Relaxed point defects in MgTa2O6 (P42/mnm)

Each is one defect in a periodic cell, named by the atoms that it adds and removes. Nearby atoms may have rearranged, and its site needn't be the most stable one. Unless it was free, the lattice is the bulk crystal's, which may come from another functional.

Se in place of one Ta atom (Mg10O60SeTa19, charge -1), loosely relaxed in HSE06:
90
Lattice="0 4.7241 9.1912 9.4482 -4.7241 0 4.7241 9.4482 0" pbc="T T T"
O 7.998 -1.495 0.014
O 3.238 -1.442 0.018
Mg 4.724 0.002 0.003
O 1.48 1.487 0.001
O 6.213 1.461 0.021
O 8.001 3.25 0.018
Mg 9.467 4.722 0.008
O 6.208 6.207 0.007
O 10.93 6.193 0.001
Ta 11.754 2.303 1.453
Ta 7.097 2.363 1.532
O 13.219 5.567 1.543
O 5.562 8.499 1.541
Ta 7.052 -2.334 1.552
O 5.692 -0.971 1.634
O 10.432 -0.904 1.59
O 3.819 0.974 1.595
O 8.503 0.96 1.634
Ta 2.315 2.309 1.577
O 5.713 3.786 1.629
O 10.394 3.757 1.617
O 3.763 5.694 1.614
O 8.5 5.698 1.625
Ta 7.129 7.053 1.556
Se 4.581 9.302 2.782
O 3.321 8.06 2.912
O 8.084 -1.437 2.951
Ta 9.486 -0.007 3.042
O 6.144 1.407 2.983
O 10.873 1.426 2.993
O 1.503 1.496 2.984
O 8.056 3.321 2.986
O 3.352 3.352 2.971
Ta 4.714 4.718 3.049
O 10.873 6.109 2.964
O 6.128 6.162 2.964
O 8.021 8.086 2.96
Ta 4.695 0.061 3.084
Ta 9.479 4.679 3.096
O 3.853 0.903 4.605
O 8.565 0.893 4.576
Mg 2.372 2.36 4.596
Mg 7.093 2.367 4.596
O 5.629 3.848 4.594
O 10.35 3.84 4.601
O 0.917 3.851 4.59
O 3.857 5.637 4.605
O 8.562 5.623 4.59
Mg 2.394 7.116 4.604
Mg 7.089 7.089 4.602
Mg 11.817 7.097 4.588
O 10.343 8.559 4.591
O 13.185 5.674 4.764
O 5.67 8.462 4.758
Ta 4.741 9.465 5.972
Ta 9.502 0.062 6.12
Ta 4.729 4.733 6.142
O 6.144 1.414 6.209
O 10.874 1.421 6.202
O 3.336 3.323 6.219
O 8.035 3.327 6.21
Ta 9.416 4.775 6.192
O 6.155 6.105 6.248
O 10.828 6.162 6.223
O 3.325 8.043 6.224
O 8.071 8.033 6.235
O 12.773 8.08 6.211
Ta 9.498 9.406 6.186
O 6.156 10.872 6.235
O 8.502 0.97 7.556
Ta 7.087 2.368 7.642
O 0.961 3.777 7.553
O 5.683 3.762 7.593
O 10.398 3.771 7.56
O 3.776 5.678 7.573
O 8.485 5.669 7.595
Ta 11.924 7.05 7.591
O 5.697 8.501 7.648
O 10.423 8.509 7.588
O 3.782 10.416 7.642
O 8.514 10.413 7.58
Ta 7.088 11.803 7.645
Ta 2.43 7.157 7.673
Ta 7.022 7.164 7.654
Mg 9.456 0.009 9.117
Mg 9.434 4.715 9.189
O 10.891 6.183 9.167
O 3.283 8.004 9.156
O 12.679 7.976 9.183
Mg 4.735 9.459 9.173

Se in place of one Ta atom (Mg10O60SeTa19, atomic moments summing to 0.9 μB), loosely relaxed in HSE06:
90
Lattice="0 4.7241 9.1912 9.4482 -4.7241 0 4.7241 9.4482 0" pbc="T T T"
O 3.236 -1.464 0.016
O 8.006 -1.495 0.018
Mg 4.722 -0.008 0.004
Mg 9.463 -0.001 0.002
O 6.203 1.459 0.003
O 10.937 1.479 0.008
O 3.251 3.237 0.012
O 7.973 3.257 0.001
Mg 9.454 4.726 0.004
O 6.18 6.204 0.013
O 10.953 6.175 0.021
Mg 4.731 9.447 0.009
Ta 2.342 2.334 1.53
Ta 7.09 2.359 1.539
Ta 11.843 2.399 1.534
Ta 7.09 -2.344 1.573
O 5.691 -0.972 1.627
O 10.418 -0.952 1.623
O 3.766 0.946 1.622
O 8.506 0.96 1.622
O 5.676 3.757 1.621
O 10.404 3.773 1.616
O 3.764 5.673 1.622
O 8.482 5.696 1.627
Ta 7.057 7.096 1.569
O 5.642 8.535 1.634
O 13.276 5.627 1.675
O 8.064 -1.404 2.974
O 1.354 1.364 2.969
O 6.135 1.395 2.974
O 10.879 1.428 2.977
O 3.3 3.289 2.984
O 8.043 3.317 2.977
Ta 4.7 4.7 3.049
Ta 9.44 4.726 3.049
O 6.116 6.122 2.975
O 10.867 6.123 2.977
O 8.038 8.043 2.979
O 3.357 8.088 2.968
Se 4.715 9.475 2.999
Ta 4.718 0.008 3.07
Ta 9.483 0.024 3.053
O 13.317 5.59 4.51
O 3.836 0.883 4.6
O 8.569 0.892 4.595
Mg 2.339 2.333 4.603
Mg 7.091 2.356 4.601
O 0.904 3.839 4.594
O 5.613 3.822 4.594
O 10.335 3.832 4.593
O 3.837 5.604 4.599
O 8.557 5.616 4.595
Mg 2.393 7.113 4.592
Mg 7.076 7.084 4.592
Mg 11.835 7.075 4.586
O 5.625 8.558 4.575
O 10.346 8.553 4.597
Ta 9.455 -0.006 6.142
Ta 4.727 4.709 6.14
Ta 9.451 4.717 6.136
Ta 4.761 9.425 6.086
O 6.138 1.401 6.222
O 10.864 1.406 6.212
O 3.322 3.309 6.222
O 8.045 3.318 6.225
O 6.134 6.117 6.216
O 10.867 6.123 6.199
O 3.326 8.042 6.215
O 8.043 8.041 6.216
O 12.781 8.031 6.206
Ta 9.465 9.433 6.155
O 6.132 10.854 6.223
O 3.77 10.394 7.547
O 8.5 0.95 7.573
O 0.964 3.769 7.574
O 5.684 3.754 7.586
O 10.415 3.77 7.571
O 3.774 5.673 7.574
O 8.502 5.681 7.575
Ta 2.373 7.085 7.636
Ta 7.089 7.079 7.648
Ta 11.832 7.052 7.64
O 5.684 8.483 7.557
O 10.416 8.481 7.569
O 8.5 10.403 7.582
Ta 7.093 2.352 7.664
Ta 7.09 11.807 7.665
O 1.464 6.192 9.182
O 12.72 7.978 9.179
Mg 4.72 9.443 9.176

Cl in place of one O atom (ClMg10O59Ta20, charge -1), loosely relaxed in r2SCAN:
90
Lattice="0 4.7241 9.1912 9.4482 -4.7241 0 4.7241 9.4482 0" pbc="T T T"
Mg 13.839 4.453 0.008
Ta 2.484 2.509 1.441
Ta 7.062 -2.394 1.538
Ta 7.108 2.355 1.537
Ta 7.082 7.13 1.538
O 5.675 -0.952 1.604
O 10.41 -0.96 1.591
O 8.485 0.93 1.616
O 3.801 0.995 1.588
Ta 11.767 2.295 1.596
O 5.745 3.802 1.623
O 10.365 3.751 1.605
O 13.152 5.631 1.595
O 3.795 5.693 1.625
O 8.489 5.68 1.599
O 5.614 8.433 1.601
O 3.281 8.04 2.942
O 8.03 -1.445 2.97
Ta 4.718 0.031 3.035
O 1.419 1.405 2.996
O 6.132 1.42 2.982
O 10.836 1.365 3.029
O 8.043 3.295 2.999
Ta 9.432 4.72 3.028
O 6.167 6.146 2.989
O 10.833 6.134 2.997
O 8.038 8.066 2.976
Ta 9.43 -0.053 3.072
O 3.35 3.368 3.06
Ta 4.757 4.72 3.051
Ta 4.784 9.519 3.068
O 3.83 0.903 4.586
O 8.513 0.863 4.574
Mg 7.078 2.349 4.59
Mg 2.36 2.361 4.554
O 0.866 3.788 4.593
O 5.647 3.843 4.618
O 10.329 3.809 4.58
O 8.53 5.598 4.598
O 13.29 5.645 4.584
O 3.865 5.658 4.6
Mg 2.375 7.096 4.612
Mg 7.088 7.089 4.581
Mg 11.82 7.097 4.595
O 5.63 8.55 4.579
O 10.346 8.559 4.574
Ta 9.503 0.071 6.137
Ta 9.439 4.677 6.11
Ta 4.713 4.763 6.128
O 3.334 8.087 6.106
Ta 4.728 9.442 6.136
Ta 9.449 9.438 6.124
O 6.114 1.411 6.19
O 10.854 1.4 6.153
O 8.043 3.274 6.202
O 3.311 3.354 6.2
O 6.145 6.145 6.2
O 10.831 6.097 6.152
O 8.053 8.025 6.178
O 12.717 8.03 6.233
O 6.166 10.864 6.174
O 8.427 0.904 7.582
Ta 7.059 2.353 7.642
O 0.884 3.701 7.562
O 5.681 3.778 7.577
O 10.416 3.765 7.585
O 3.804 5.728 7.586
O 8.489 5.655 7.564
Ta 11.759 7.031 7.599
Ta 7.106 7.078 7.634
O 5.739 8.524 7.553
O 10.365 8.476 7.575
O 3.786 10.413 7.56
O 8.493 10.402 7.567
Ta 7.086 11.823 7.607
Ta 2.492 7.235 7.742
O 7.976 3.233 9.186
O 3.256 3.296 9.177
Mg 4.739 4.73 9.181
Mg 9.43 4.714 9.185
Cl 1.321 5.898 9.178
O 10.866 6.133 9.189
O 6.199 6.195 9.182
O 12.577 7.862 9.187
O 8.002 7.971 9.186
O 3.525 8.175 9.189
Mg 9.434 9.436 9.178
Mg 4.837 9.559 9.19
O 6.23 10.937 9.177
O 10.879 10.903 9.183

Cl in place of one O atom (ClMg20O119Ta40, charge +1), relaxed in r2SCAN:
180
Lattice="4.7241 9.4482 -9.1912 4.7241 9.4482 9.1912 9.4482 -4.7241 -9.1912" pbc="T T T"
O 13.152 5.576 -16.75
O 12.572 3.132 -15.333
Ta 13.874 4.432 -15.323
Mg 11.697 2.251 -13.758
O 13.182 5.524 -13.8
Mg 11.8 7.064 -13.798
O 15.123 8.598 -13.774
O 10.83 1.379 -12.151
O 12.736 3.308 -12.172
Ta 9.436 4.715 -12.242
O 10.837 6.128 -12.185
O 12.762 8.015 -12.198
Ta 14.155 9.437 -12.245
O 10.383 -0.984 -10.809
O 10.386 3.766 -10.799
O 8.481 5.683 -10.797
O 13.206 5.665 -10.809
O 10.405 8.494 -10.802
O 15.097 8.462 -10.807
O 13.198 10.385 -10.81
Ta 16.534 11.82 -10.766
Ta 11.811 2.372 -10.736
Ta 7.097 7.103 -10.719
Ta 11.798 7.07 -10.75
O 15.567 10.837 -9.252
Mg 9.445 -0.013 -9.196
O 10.91 1.457 -9.188
O 7.992 3.248 -9.183
O 12.702 3.26 -9.193
Mg 9.431 4.717 -9.191
Mg 14.158 4.712 -9.196
O 6.186 6.199 -9.194
O 10.884 6.175 -9.205
O 7.962 8.016 -9.173
O 12.679 7.957 -9.194
Mg 14.114 9.391 -9.203
Mg 4.736 9.46 -9.169
Mg 9.449 9.456 -9.198
O 10.905 10.92 -9.201
O 17.363 12.659 -9.163
Ta 7.09 2.354 -7.651
Ta 11.798 2.356 -7.656
Ta 11.767 7.056 -7.661
Ta 16.384 11.662 -7.726
Ta 11.812 11.806 -7.657
O 10.486 -0.916 -7.604
O 8.492 0.933 -7.576
O 5.675 3.765 -7.583
O 10.396 3.771 -7.586
O 8.474 5.685 -7.573
O 13.198 5.668 -7.584
Ta 7.073 7.087 -7.639
O 5.569 8.423 -7.56
O 10.382 8.494 -7.579
O 15.089 8.458 -7.587
O 13.187 10.374 -7.59
O 8.55 10.494 -7.607
O 15.097 13.172 -7.582
O 8.089 -1.456 -6.218
O 6.134 1.408 -6.203
O 10.851 1.412 -6.208
O 8.035 3.305 -6.202
O 12.76 3.307 -6.205
O 6.122 6.125 -6.202
O 10.834 6.119 -6.205
O 12.716 8.002 -6.199
O 7.995 8.099 -6.219
O 15.507 10.783 -6.207
O 10.863 10.86 -6.202
O 8.085 12.812 -6.198
O 12.751 12.759 -6.205
O 15.568 15.565 -6.205
Ta 9.466 -0.017 -6.142
Ta 4.721 4.715 -6.141
Ta 9.436 4.708 -6.138
Ta 14.159 4.716 -6.147
Ta 14.11 9.384 -6.135
Ta 9.45 9.475 -6.138
Cl 6.14 10.831 -6.062
Ta 14.158 14.161 -6.134
O 5.63 -0.901 -4.601
O 3.83 0.898 -4.602
O 8.54 0.871 -4.614
Mg 11.791 2.341 -4.612
Mg 7.086 2.356 -4.599
O 5.618 3.823 -4.605
O 10.338 3.821 -4.599
O 3.806 5.603 -4.598
O 8.545 5.625 -4.597
O 13.26 5.61 -4.594
Mg 7.076 7.09 -4.605
Mg 11.78 7.064 -4.595
O 5.515 8.452 -4.605
O 10.324 8.544 -4.611
O 15.04 8.524 -4.594
O 13.245 10.321 -4.591
O 8.611 10.409 -4.577
Mg 11.804 11.809 -4.594
O 10.353 13.29 -4.583
O 15.04 13.25 -4.591
O 13.266 15.066 -4.599
Mg 7.3 12.03 -4.482
Ta 4.737 -0.004 -3.06
Ta 4.723 4.733 -3.06
Ta 9.435 4.719 -3.058
Ta 14.145 4.696 -3.064
Ta 4.722 9.446 -3.062
Ta 14.142 9.433 -3.051
O 3.319 -1.398 -2.982
O 6.129 1.412 -2.994
O 10.844 1.402 -2.981
O 3.309 3.313 -3.011
O 8.046 3.304 -2.995
O 12.745 3.306 -3.015
O 6.14 6.13 -2.996
O 10.856 6.117 -2.981
O 12.746 8.019 -2.989
O 8.031 8.054 -3.009
Ta 9.455 9.454 -3.049
O 6.134 10.852 -3
O 10.859 10.857 -2.977
O 12.759 12.755 -2.987
Ta 9.488 14.212 -3.031
O 10.868 15.615 -2.989
O 8.078 12.809 -2.878
O 3.766 0.953 -1.621
Ta 2.321 2.318 -1.647
O 5.698 3.785 -1.627
O 10.399 3.768 -1.61
O 3.783 5.695 -1.625
O 8.491 5.681 -1.614
O 13.231 5.667 -1.602
Ta 7.093 7.095 -1.566
O 5.669 8.487 -1.621
O 10.41 8.491 -1.608
O 8.485 10.391 -1.611
O 13.203 10.383 -1.599
O 10.431 13.243 -1.594
O 8.512 15.16 -1.598
Ta 7.081 2.363 -1.548
Ta 11.804 7.073 -1.542
Ta 7.058 11.784 -1.52
Ta 11.811 11.809 -1.539
O 3.356 3.362 -0.148
O 1.547 1.534 0.021
O 7.987 3.253 -0.004
Mg 9.443 4.72 -0.002
Mg 4.797 4.801 -0.025
O 6.213 6.217 -0.006
O 10.905 6.178 0.001
O 12.727 7.946 0.01
O 8.002 7.999 -0.015
Mg 9.46 9.453 -0.002
O 6.177 10.889 0.007
O 10.907 10.914 0.002
O 7.966 12.703 0.01
Mg 9.443 14.17 0.005
Ta 2.592 2.587 1.367
Ta 7.125 7.123 1.525
Ta 11.802 7.072 1.542
Ta 7.078 11.803 1.548
O 5.681 3.782 1.602
O 3.782 5.685 1.603
O 8.491 5.677 1.606
O 5.68 8.492 1.607
O 10.418 8.486 1.614
O 8.494 10.396 1.605
O 8.452 15.106 1.607
O 6.161 6.161 2.989
O 8.053 8.047 2.988
O 6.124 10.842 2.987
O 8.029 12.757 2.982
Ta 4.784 4.786 3.058
Ta 9.455 9.462 3.052
O 3.836 5.627 4.606
Mg 7.108 7.11 4.598
O 5.612 8.542 4.596
Mg 7.088 11.813 4.558
O 6.127 10.842 6.142
O 5.67 8.51 7.589

Cl in place of one O atom (ClMg10O59Ta20, charge +1), loosely relaxed in HSE06:
90
Lattice="0 4.7241 9.1912 9.4482 -4.7241 0 4.7241 9.4482 0" pbc="T T T"
O 7.996 -1.521 0.02
O 3.243 -1.431 0.018
Mg 0.028 0.019 0.021
O 1.569 1.542 0.023
O 12.655 3.193 0.009
O 7.996 3.257 0
O 6.22 6.214 0.017
Ta 2.594 2.581 1.367
Ta 7.057 -2.395 1.535
Ta 11.678 2.227 1.458
Ta 7.103 2.349 1.54
O 5.687 -0.958 1.634
O 10.475 -0.938 1.595
O 8.478 0.917 1.616
O 3.838 1.053 1.592
O 10.386 3.731 1.602
O 5.689 3.773 1.611
O 13.156 5.581 1.639
O 3.747 5.666 1.611
O 8.487 5.699 1.627
Ta 7.128 7.131 1.555
O 5.595 8.435 1.644
O 8.063 -1.474 2.971
O 6.155 1.415 2.984
O 10.79 1.357 2.962
O 12.596 3.141 3.025
O 8.04 3.31 2.974
O 3.362 3.362 2.988
O 6.154 6.147 2.991
O 10.836 6.104 2.973
O 8.021 8.117 2.978
Ta 9.429 -0.068 3.052
Ta 4.749 0.044 3.058
Cl 1.433 1.386 3.135
Ta 9.438 4.7 3.052
Ta 4.788 4.77 3.056
Ta 4.437 9.165 3.056
O 8.536 0.85 4.588
O 3.908 0.964 4.612
Mg 11.715 2.258 4.581
Mg 7.094 2.358 4.594
O 5.626 3.841 4.602
O 10.314 3.81 4.591
O 0.928 3.865 4.614
O 13.201 5.526 4.576
O 3.838 5.602 4.608
O 8.555 5.615 4.584
Mg 11.774 7.046 4.57
Mg 7.104 7.113 4.598
O 5.529 8.476 4.581
O 10.333 8.561 4.579
Mg 2.589 2.595 4.711
Ta 9.405 -0.026 6.137
Ta 9.438 4.725 6.131
Ta 4.747 9.461 6.118
Ta 9.455 9.458 6.141
O 6.152 1.4 6.223
O 10.844 1.381 6.191
O 8.045 3.305 6.206
Ta 4.78 4.775 6.154
O 10.842 6.12 6.207
O 6.156 6.156 6.202
O 3.312 8.044 6.201
O 12.752 8.02 6.162
O 8.057 8.059 6.198
O 6.149 10.876 6.196
O 3.369 3.372 6.324
Ta 2.345 7.068 7.545
O 5.707 8.513 7.544
O 3.789 10.429 7.539
O 8.509 0.944 7.588
Ta 7.088 2.368 7.636
O 10.387 3.745 7.556
O 0.934 3.759 7.579
O 5.726 3.794 7.591
O 3.797 5.713 7.578
O 8.475 5.67 7.564
Ta 7.112 7.107 7.649
Ta 11.821 7.093 7.605
O 10.424 8.495 7.567
O 8.49 10.406 7.573
Ta 7.073 11.805 7.661
O 10.865 6.126 9.123
O 3.347 8.096 9.053
Mg 4.74 4.737 9.189
Mg 9.409 4.668 9.172
O 6.211 6.212 9.18
Mg 4.799 9.522 9.164
Mg 9.449 9.454 9.188
O 10.905 10.915 9.183

Cl in place of one O atom (ClMg10O59Ta20, atomic moments summing to 0.8 μB), loosely relaxed in HSE06:
90
Lattice="0 4.7241 9.1912 9.4482 -4.7241 0 4.7241 9.4482 0" pbc="T T T"
O 7.99 -1.514 0.017
O 3.239 -1.445 0.019
O 12.655 3.206 0.009
O 6.219 6.207 0.014
Mg 4.714 9.431 0.017
Ta 2.512 2.505 1.311
Ta 7.053 -2.394 1.531
Ta 11.675 2.214 1.457
Ta 7.102 2.35 1.535
O 5.69 -0.96 1.637
O 10.447 -0.953 1.579
O 8.481 0.924 1.618
O 3.816 1.022 1.576
O 10.389 3.732 1.607
O 5.721 3.787 1.607
O 13.146 5.583 1.644
O 3.764 5.701 1.614
O 8.493 5.692 1.624
Ta 7.113 7.116 1.553
O 5.59 8.429 1.646
O 8.058 -1.472 2.97
Ta 4.728 0.049 3.048
O 6.146 1.418 2.976
O 10.8 1.352 2.967
O 12.586 3.151 3.034
O 8.046 3.304 2.979
O 3.377 3.371 2.975
Ta 4.752 4.725 3.044
O 6.159 6.139 2.984
O 10.835 6.11 2.977
O 8.022 8.107 2.979
Ta 9.435 -0.073 3.053
Ta 9.437 4.703 3.053
Ta 4.441 9.167 3.052
Cl 1.442 1.394 3.163
O 8.538 0.851 4.577
O 3.91 0.964 4.609
Mg 11.733 2.274 4.629
Mg 7.095 2.359 4.593
O 5.631 3.842 4.611
O 10.317 3.814 4.594
O 0.932 3.867 4.607
O 13.203 5.533 4.571
O 3.843 5.606 4.612
O 8.56 5.612 4.589
Mg 7.097 7.096 4.588
Mg 11.786 7.064 4.573
O 5.532 8.471 4.573
O 10.331 8.565 4.574
Mg 2.606 2.614 4.699
Ta 9.47 0.042 6.147
Ta 9.464 4.724 6.142
Ta 4.769 4.784 6.149
Ta 4.696 9.409 6.115
Ta 9.46 9.454 6.148
O 6.147 1.409 6.216
O 10.847 1.393 6.199
O 8.052 3.304 6.209
O 10.85 6.131 6.207
O 6.161 6.155 6.205
O 3.314 8.043 6.168
O 12.758 8.037 6.164
O 8.059 8.053 6.191
O 6.15 10.861 6.209
O 3.366 3.375 6.325
O 5.717 8.509 7.543
O 3.794 10.437 7.539
O 8.481 0.937 7.583
Ta 7.087 2.373 7.633
O 0.923 3.745 7.573
O 5.722 3.793 7.589
O 10.394 3.757 7.57
O 3.807 5.716 7.591
O 8.478 5.671 7.56
Ta 11.862 7.117 7.589
O 10.421 8.499 7.568
O 8.498 10.402 7.574
Ta 7.055 11.787 7.643
Ta 2.379 7.094 7.694
Ta 7.11 7.113 7.651
O 10.868 6.134 9.124
O 3.394 8.155 9.054
Mg 4.735 4.716 9.189
Mg 9.407 4.684 9.177
O 1.448 6.155 9.185
O 6.214 6.205 9.179
O 8.006 7.978 9.189
Mg 4.806 9.531 9.171
Mg 9.454 9.453 9.189
O 10.903 10.917 9.184

Y in place of one Mg atom (Mg9O60Ta20Y, charge +1), loosely relaxed in r2SCAN:
90
Lattice="0 4.7241 9.1912 9.4482 -4.7241 0 4.7241 9.4482 0" pbc="T T T"
O 3.245 -1.434 0.003
Mg 4.737 4.749 0.023
Mg 9.463 4.697 -0.001
O 6.183 6.23 0.002
Ta 7.037 -2.343 1.55
Ta 7.079 2.372 1.538
O 10.406 -0.954 1.584
O 5.666 -0.947 1.588
O 8.487 0.946 1.57
O 3.782 0.968 1.609
Ta 11.775 2.313 1.571
Ta 2.422 2.413 1.567
O 5.683 3.78 1.609
O 10.402 3.758 1.61
O 3.775 5.678 1.624
O 8.506 5.666 1.59
Ta 7.134 7.058 1.555
O 13.188 5.702 1.738
O 5.708 8.468 1.73
O 8.01 -1.398 2.987
Ta 9.417 -0.016 2.987
O 1.417 1.41 2.965
O 6.135 1.404 2.977
O 10.843 1.392 3.005
O 3.333 3.332 3.014
O 8.039 3.313 2.979
O 6.162 6.123 3.001
O 10.83 6.139 2.992
O 3.315 8.039 2.979
O 8.07 8.03 2.993
Ta 4.718 0.013 3.057
Ta 4.758 4.744 3.063
Ta 9.46 4.702 3.058
Ta 4.734 9.448 3.163
O 8.539 0.901 4.54
O 0.893 3.806 4.535
O 3.823 0.892 4.591
Mg 2.368 2.36 4.592
Mg 7.074 2.36 4.582
O 5.628 3.835 4.599
O 10.34 3.811 4.59
O 3.836 5.636 4.597
O 8.548 5.612 4.588
Mg 2.364 7.085 4.593
Mg 7.103 7.086 4.605
Mg 11.811 7.087 4.593
O 5.64 8.547 4.648
O 10.353 8.556 4.596
O 13.286 5.639 4.65
Ta 9.451 -0.007 6.022
Ta 4.722 4.747 6.131
Ta 9.414 4.704 6.126
Ta 9.454 9.432 6.127
O 6.103 1.419 6.193
O 10.864 1.406 6.208
O 3.345 3.31 6.196
O 8.011 3.326 6.186
O 6.139 6.134 6.207
O 10.844 6.116 6.174
O 8.042 8.042 6.21
O 12.763 8.035 6.223
O 3.334 8.056 6.181
Ta 4.755 9.471 6.2
O 6.165 10.849 6.201
O 8.466 0.98 7.448
O 0.986 3.748 7.459
Ta 7.039 2.385 7.629
O 5.669 3.781 7.599
O 10.401 3.768 7.562
O 3.776 5.691 7.577
O 8.493 5.668 7.578
Ta 11.752 7.036 7.62
Ta 2.404 7.137 7.614
O 5.69 8.501 7.614
O 10.396 8.482 7.579
O 3.77 10.4 7.605
O 8.51 10.395 7.599
Ta 7.143 11.795 7.637
Ta 7.094 7.079 7.654
Y 9.443 0.009 9.19
O 7.997 3.212 9.186
Mg 9.44 4.699 9.164
Mg 4.712 4.752 9.188
O 6.185 6.194 9.188
O 10.886 6.155 9.19
O 1.543 6.259 9.189
O 12.638 7.911 9.189
O 3.29 8.017 9.188
O 7.991 7.979 9.19
O 10.936 10.879 9.185

Y in place of one Mg atom (Mg9O60Ta20Y, charge +1), loosely relaxed in HSE06:
90
Lattice="0 4.7241 9.1912 9.4482 -4.7241 0 4.7241 9.4482 0" pbc="T T T"
O 3.235 -1.437 0.002
Mg 4.733 4.746 0.023
O 6.185 6.237 0.002
Ta 7.041 -2.346 1.547
Ta 7.08 2.372 1.537
O 5.671 -0.953 1.598
O 10.407 -0.955 1.595
O 8.486 0.948 1.582
O 3.776 0.966 1.619
Ta 11.777 2.317 1.571
Ta 2.417 2.409 1.567
O 5.686 3.776 1.618
O 10.404 3.759 1.617
O 3.771 5.682 1.635
O 8.503 5.672 1.597
Ta 7.132 7.061 1.553
O 13.194 5.7 1.731
O 5.708 8.472 1.728
O 8.016 -1.399 2.978
Ta 9.416 -0.016 2.989
O 1.411 1.409 2.956
O 6.135 1.4 2.967
O 10.838 1.395 2.992
O 3.334 3.332 3
O 8.042 3.316 2.968
O 6.161 6.12 2.99
O 10.831 6.136 2.98
O 3.316 8.044 2.969
O 8.075 8.029 2.983
Ta 4.718 0.012 3.057
Ta 4.759 4.743 3.063
Ta 9.46 4.703 3.056
Ta 4.732 9.448 3.159
O 8.544 0.894 4.544
O 0.886 3.817 4.539
O 3.828 0.882 4.59
Mg 2.367 2.361 4.592
Mg 7.074 2.361 4.582
O 5.622 3.841 4.599
O 10.332 3.818 4.589
O 3.845 5.629 4.598
O 8.555 5.606 4.588
O 13.292 5.629 4.648
Mg 2.364 7.086 4.593
Mg 7.103 7.086 4.605
Mg 11.811 7.086 4.594
O 5.634 8.554 4.643
O 10.349 8.566 4.597
Ta 9.45 -0.005 6.027
Ta 4.721 4.746 6.132
Ta 9.414 4.705 6.126
Ta 9.455 9.433 6.128
O 6.1 1.42 6.204
O 10.862 1.401 6.218
O 3.345 3.313 6.208
O 8.014 3.329 6.198
O 6.135 6.132 6.219
O 10.844 6.115 6.187
O 8.043 8.047 6.22
O 12.768 8.036 6.231
O 3.339 8.053 6.194
Ta 4.758 9.469 6.198
O 6.16 10.849 6.21
O 8.467 0.976 7.454
O 0.981 3.749 7.462
Ta 7.041 2.383 7.632
O 5.673 3.776 7.591
O 10.405 3.765 7.551
O 3.774 5.689 7.571
O 8.491 5.672 7.569
Ta 11.757 7.04 7.62
Ta 2.401 7.132 7.615
O 5.691 8.499 7.604
O 10.402 8.483 7.568
O 3.77 10.401 7.593
O 8.506 10.401 7.589
Ta 7.139 11.796 7.64
Ta 7.094 7.078 7.655
Y 9.446 0.005 9.19
O 7.994 3.207 9.186
Mg 9.444 4.702 9.163
Mg 4.714 4.75 9.189
O 6.194 6.198 9.189
O 10.898 6.166 9.189
O 1.536 6.256 9.189
O 12.642 7.915 9.189
O 3.279 8.006 9.189
O 7.983 7.974 9.189
Mg 9.462 9.422 9.189
O 10.944 10.884 9.185

Y in place of one Mg atom (Mg9O60Ta20Y, atomic moments summing to 0.8 μB), loosely relaxed in HSE06:
90
Lattice="0 4.7241 9.1912 9.4482 -4.7241 0 4.7241 9.4482 0" pbc="T T T"
O 7.983 -1.503 0.005
O 3.246 -1.447 0.008
Mg 9.441 -0.018 0.011
O 12.645 3.191 0.001
Mg 4.745 4.731 0.021
O 6.195 6.222 0.01
O 10.929 6.172 0.009
Ta 7.133 2.324 1.538
Ta 7.048 -2.332 1.552
O 10.409 -0.952 1.579
O 5.675 -0.947 1.602
O 8.488 0.948 1.573
O 3.764 0.962 1.618
Ta 11.767 2.302 1.572
Ta 2.369 2.453 1.56
O 5.696 3.776 1.621
O 10.4 3.754 1.615
O 3.769 5.676 1.629
O 8.509 5.674 1.601
Ta 7.135 7.059 1.56
O 13.197 5.702 1.707
O 5.704 8.467 1.708
O 1.411 1.398 2.947
O 8.018 -1.403 2.999
Ta 4.705 0.036 3.039
O 6.123 1.411 2.968
O 10.842 1.393 3.005
O 3.349 3.318 2.993
O 8.039 3.333 2.966
Ta 4.773 4.723 3.042
O 6.162 6.123 2.993
O 10.835 6.133 2.978
O 3.313 8.044 2.958
O 8.072 8.027 2.986
Ta 9.416 -0.026 3.116
Ta 9.462 4.701 3.06
Ta 4.73 9.45 3.127
O 8.482 0.991 4.549
O 0.982 3.751 4.544
O 3.824 0.878 4.59
Mg 2.399 2.333 4.594
Mg 7.048 2.392 4.586
O 5.627 3.845 4.596
O 10.335 3.82 4.595
O 3.849 5.622 4.595
O 8.561 5.61 4.59
O 13.29 5.624 4.634
Mg 2.379 7.085 4.593
Mg 7.102 7.087 4.604
Mg 11.792 7.082 4.595
O 5.625 8.553 4.629
O 10.344 8.57 4.596
Ta 9.445 -0.005 5.961
Ta 4.72 4.736 6.133
Ta 9.407 4.702 6.14
Ta 9.456 9.437 6.132
O 6.08 1.434 6.204
O 10.858 1.4 6.212
O 3.367 3.297 6.21
O 8.003 3.351 6.205
O 6.138 6.134 6.213
O 10.845 6.116 6.194
O 8.041 8.044 6.215
O 12.769 8.038 6.219
O 3.336 8.054 6.193
Ta 4.764 9.473 6.184
O 6.17 10.826 6.206
O 8.441 0.996 7.473
O 1.001 3.72 7.473
Ta 7.053 2.361 7.639
O 5.676 3.786 7.59
O 10.401 3.764 7.557
O 3.771 5.688 7.566
O 8.495 5.68 7.578
Ta 11.772 7.048 7.619
Ta 2.396 7.125 7.611
Ta 7.089 7.081 7.649
O 5.683 8.494 7.597
O 10.41 8.487 7.57
O 3.777 10.405 7.589
O 8.501 10.39 7.585
Ta 7.12 11.814 7.645
Y 9.45 -0.003 9.14
Mg 4.713 4.755 9.188
O 1.535 6.246 9.181
O 6.191 6.203 9.185
O 10.9 6.166 9.184
O 3.279 8.005 9.176
O 7.981 7.977 9.182
Mg 9.453 9.429 9.188
